Relaxed point defects in TiO2 (I4/mmm)

Each is one defect in a periodic cell, named by the atoms that it adds and removes. Nearby atoms may have rearranged, and its site needn't be the most stable one. Unless it was free, the lattice is the bulk crystal's, which may come from another functional.

Ti in place of one O atom (O47Ti25, charge +3, atomic moments summing to 0.7 μB), loosely relaxed in r2SCAN:
72
Lattice="8.698 0 -3.762 0 -8.698 -3.762 0 0 -11.286" pbc="T T T"
O 5.602 -8.658 -16.923
O 7.339 -7.317 -15.055
Ti 6.187 -8.675 -15.016
O 4.366 -7.426 -15.044
O 7.395 -4.344 -15.049
O 7.228 -1.487 -15.013
Ti 4.335 -6.878 -13.156
O 5.759 -5.767 -13.193
O 2.945 -5.739 -13.231
Ti 6.892 -4.39 -13.177
Ti 1.825 -4.336 -13.168
O 5.736 -2.995 -13.172
O 2.927 -2.909 -13.184
Ti 4.385 -1.869 -13.194
O 2.996 -8.608 -13.144
O 0.097 -5.674 -13.138
Ti 8.644 -6.088 -11.364
Ti 2.515 -8.69 -11.267
Ti 6.161 -8.669 -11.295
O 4.384 -7.379 -11.284
O 7.321 -7.305 -11.307
Ti 0.03 -6.159 -11.269
O 7.404 -4.367 -11.293
O 1.32 -4.267 -11.29
Ti 0.021 -2.517 -11.259
Ti 8.677 -2.517 -11.309
O 7.253 -1.431 -11.272
O 4.314 -1.346 -11.295
O 1.231 -1.173 -11.331
O 1.442 -7.255 -11.228
Ti 2.741 -0.208 -11.194
O 3.088 -8.694 -9.43
Ti 4.343 -6.876 -9.406
O 5.808 -5.815 -9.379
O 2.994 -5.692 -9.4
O 0.012 -5.608 -9.442
Ti 6.864 -4.383 -9.445
Ti 1.839 -4.306 -9.412
O 0.021 -3.014 -9.398
O 5.721 -3.025 -9.416
O 2.921 -2.865 -9.412
O 5.627 -0.04 -9.41
Ti 4.398 -1.841 -9.347
O 7.275 -1.405 -7.57
O 7.48 -7.456 -7.498
O 4.347 -7.38 -7.503
O 1.377 -7.337 -7.532
O 1.324 -4.372 -7.507
O 7.355 -4.395 -7.523
Ti 8.684 -2.51 -7.513
O 1.36 -1.371 -7.477
O 4.332 -1.3 -7.533
Ti 8.482 -5.971 -7.412
O 5.738 -2.898 -5.652
Ti 4.361 -1.736 -5.657
O 2.892 -8.642 -5.628
Ti 1.51 -7.194 -5.567
Ti 4.522 -6.925 -5.64
O 0.056 -5.828 -5.622
O 5.756 -5.689 -5.649
Ti 1.764 -4.199 -5.635
Ti 6.89 -4.22 -5.568
O 0.028 -3.127 -5.641
O 3.004 -2.97 -5.628
O 8.637 -3.036 -5.646
O 5.683 -0.019 -5.639
O 2.805 -5.9 -5.531
O 1.269 -4.333 -3.758
O 1.388 -1.397 -3.771
O 4.355 -1.289 -3.763
Ti 2.616 -0.077 -3.81
Ti 6.192 -0.043 -3.779

Ti in place of one O atom (O47Ti25, charge +5, atomic moments summing to 0.6 μB), loosely relaxed in r2SCAN:
72
Lattice="8.698 0 -3.762 0 -8.698 -3.762 0 0 -11.286" pbc="T T T"
O 5.616 -8.628 -16.912
O 7.273 -7.275 -15.101
O 4.203 -7.206 -15.051
Ti 2.712 -6.098 -15.065
O 7.404 -4.319 -15.07
Ti 6.196 -8.693 -15.042
Ti 8.588 -2.588 -15.008
O 2.981 -5.647 -13.293
O 3.028 -8.68 -13.176
O 5.629 -8.575 -13.178
O 8.673 -5.662 -13.169
O 0.09 -5.639 -13.23
O 8.678 -3.039 -13.161
O 2.932 -2.934 -13.23
Ti 4.361 -1.831 -13.182
O 5.762 -5.744 -13.125
Ti 6.913 -4.35 -13.139
O 5.765 -2.948 -13.137
Ti 4.477 -6.942 -13.015
Ti 1.712 -4.212 -13.002
O 1.404 -7.294 -11.308
Ti 0.004 -6.193 -11.286
O 1.313 -4.369 -11.255
O 7.434 -4.325 -11.26
Ti 8.662 -2.514 -11.306
O 1.352 -1.508 -11.296
O 4.319 -1.249 -11.282
Ti 2.559 -0.266 -11.283
Ti 6.138 -8.626 -11.239
O 4.341 -7.357 -11.245
O 7.301 -7.279 -11.201
O 7.288 -1.378 -11.238
Ti 4.316 -6.849 -9.387
O 2.922 -5.744 -9.408
O 5.726 -5.722 -9.368
Ti 1.85 -4.321 -9.415
Ti 6.859 -4.347 -9.425
O 2.993 -2.946 -9.426
O 5.797 -2.908 -9.39
Ti 4.369 -1.81 -9.365
O 1.338 -4.347 -7.569
O 7.213 -1.354 -7.586
O 4.306 -7.382 -7.546
O 7.193 -7.365 -7.538
O 1.418 -7.28 -7.495
Ti 0.016 -6.177 -7.529
Ti 8.449 -6.191 -7.527
O 7.509 -4.372 -7.536
Ti 8.59 -2.417 -7.542
O 1.377 -1.429 -7.538
O 4.322 -1.276 -7.527
Ti 2.497 -0.033 -7.517
Ti 4.509 -6.952 -5.794
Ti 1.726 -4.216 -5.818
O 5.792 -5.743 -5.716
O 5.744 -2.936 -5.696
Ti 4.316 -1.793 -5.666
O 0.101 -5.626 -5.587
Ti 6.883 -4.299 -5.65
O 0.111 -3.056 -5.6
O 3.028 -0.007 -5.636
O 5.625 -0.007 -5.642
O 3.008 -5.649 -5.541
O 2.925 -2.931 -5.543
O 1.391 -7.316 -3.772
O 7.259 -1.43 -3.781
O 4.37 -1.298 -3.754
Ti 6.077 -0.107 -3.804
Ti 2.494 -0.023 -3.752
O 1.348 -1.397 -3.738
O 0.065 -3.073 -1.938
O 3.029 -0.004 -1.862

One O vacancy (O95Ti48, charge +2), loosely relaxed in r2SCAN:
143
Lattice="-8.698 8.698 0 -8.698 -8.698 0 -8.698 0 11.286" pbc="T T T"
O -9.913 -7.388 0
Ti -8.949 -5.879 0.004
O -10.108 -4.423 0.003
Ti -8.667 -2.495 -0.001
O -7.301 -1.36 0.004
O -4.339 -1.295 0.001
O -16.088 -1.212 0.001
Ti -11.194 0.03 0
Ti -6.131 0.032 0.004
Ti -2.508 0.009 -0.001
O -13.059 1.25 0.002
O -4.31 1.329 0.002
O -7.272 1.428 0.004
Ti -8.669 2.568 0
O -9.995 4.359 0.001
Ti -8.689 6.19 0
O -14.502 2.894 1.775
O -11.625 -5.752 1.915
O -8.661 -5.697 1.87
Ti -6.881 -4.352 1.884
O -8.724 -3.066 1.869
O -5.727 -2.974 1.855
O -14.457 -2.923 1.906
O -11.657 -2.948 1.913
Ti -4.339 -1.809 1.871
O -14.39 0.024 1.872
O -11.765 -0.026 1.869
O -5.642 0.018 1.877
O -3.016 0.014 1.875
Ti -13.053 1.816 1.889
Ti -4.339 1.816 1.889
O -11.675 2.971 1.864
O -5.721 2.976 1.876
O -8.681 3.059 1.875
Ti -10.509 4.356 1.87
Ti -6.883 4.357 1.886
O -8.683 5.685 1.875
O -11.642 5.753 1.883
Ti -10.534 -4.326 1.976
Ti -13.042 -1.823 1.979
O -7.293 -1.389 3.738
O -4.343 -1.305 3.749
O -10.087 1.405 3.728
O -10.004 4.356 3.748
O -9.996 -4.356 3.783
O -7.376 -4.35 3.753
Ti -17.391 -2.524 3.759
Ti -8.683 -2.524 3.769
O -18.791 -1.393 3.761
O -16.001 -1.376 3.781
O -10.088 -1.389 3.75
O -13.058 -1.299 3.786
Ti -19.922 0.009 3.759
Ti -14.859 0.011 3.796
Ti -11.223 0.015 3.767
Ti -6.153 0.013 3.754
O -13.051 1.32 3.756
O -4.339 1.316 3.764
O -18.772 1.398 3.77
O -15.981 1.415 3.788
O -7.295 1.406 3.756
Ti -17.383 2.539 3.792
Ti -8.686 2.547 3.75
O -7.381 4.36 3.762
Ti -13.038 -6.879 5.64
O -14.432 -5.734 5.636
Ti -15.578 -4.341 5.638
O -17.389 -3.029 5.646
O -8.691 -3.028 5.64
O -20.425 0.008 5.646
O -11.728 0.007 5.639
O -5.656 0.009 5.633
Ti -13.04 1.818 5.649
O -14.433 2.964 5.645
O -11.643 2.958 5.634
O -8.69 3.042 5.63
Ti -15.578 4.358 5.646
Ti -10.506 4.355 5.607
O -11.647 5.749 5.642
O -14.437 5.755 5.629
Ti -13.042 6.891 5.609
O -11.641 -5.739 5.655
Ti -10.505 -4.343 5.678
O -14.438 -2.944 5.654
O -11.648 -2.949 5.651
Ti -13.042 -1.807 5.681
O -14.355 0.009 5.658
O -17.387 3.043 5.655
O -18.695 -4.359 7.501
O -16.076 -4.351 7.531
Ti -17.379 -2.523 7.517
Ti -8.69 -2.525 7.527
O -18.784 -1.388 7.528
O -10.092 -1.395 7.519
O -7.302 -1.374 7.518
O -21.751 -1.297 7.503
O -13.04 -1.305 7.541
Ti -19.919 0.016 7.516
Ti -14.848 0.014 7.539
Ti -11.224 0.005 7.526
Ti -6.158 0.014 7.496
O -21.747 1.323 7.533
O -13.037 1.317 7.525
O -18.783 1.405 7.547
O -15.99 1.406 7.54
O -10.074 1.395 7.506
O -7.281 1.417 7.505
Ti -17.382 2.548 7.534
Ti -8.686 2.537 7.492
O -18.702 4.356 7.539
O -16.081 4.36 7.523
O -15.99 -1.388 7.559
Ti -19.22 -4.339 9.307
Ti -21.725 -1.834 9.31
O -17.373 -5.692 9.415
Ti -15.584 -4.356 9.398
O -17.423 -3.066 9.416
O -20.343 -2.954 9.378
O -14.428 -2.977 9.424
O -11.645 -2.945 9.412
Ti -13.043 -1.812 9.419
O -23.092 0.034 9.416
O -20.462 -0.024 9.416
O -14.337 0.018 9.414
O -11.712 0.016 9.411
Ti -21.751 1.815 9.402
Ti -13.037 1.817 9.401
O -11.622 2.944 9.383
O -20.372 2.968 9.429
O -14.42 2.976 9.404
O -17.379 3.056 9.412
Ti -19.209 4.358 9.417
Ti -15.581 4.359 9.398
O -17.383 5.683 9.411
O -14.45 5.771 9.372
O -14.505 -5.804 9.513
O -16.147 -4.359 11.284
O -21.821 -1.409 11.285
O -18.809 -1.413 11.283
O -10.124 -1.425 11.283
Ti -23.276 -0.25 11.282
O -18.757 1.398 11.285
O -16.068 4.389 11.285
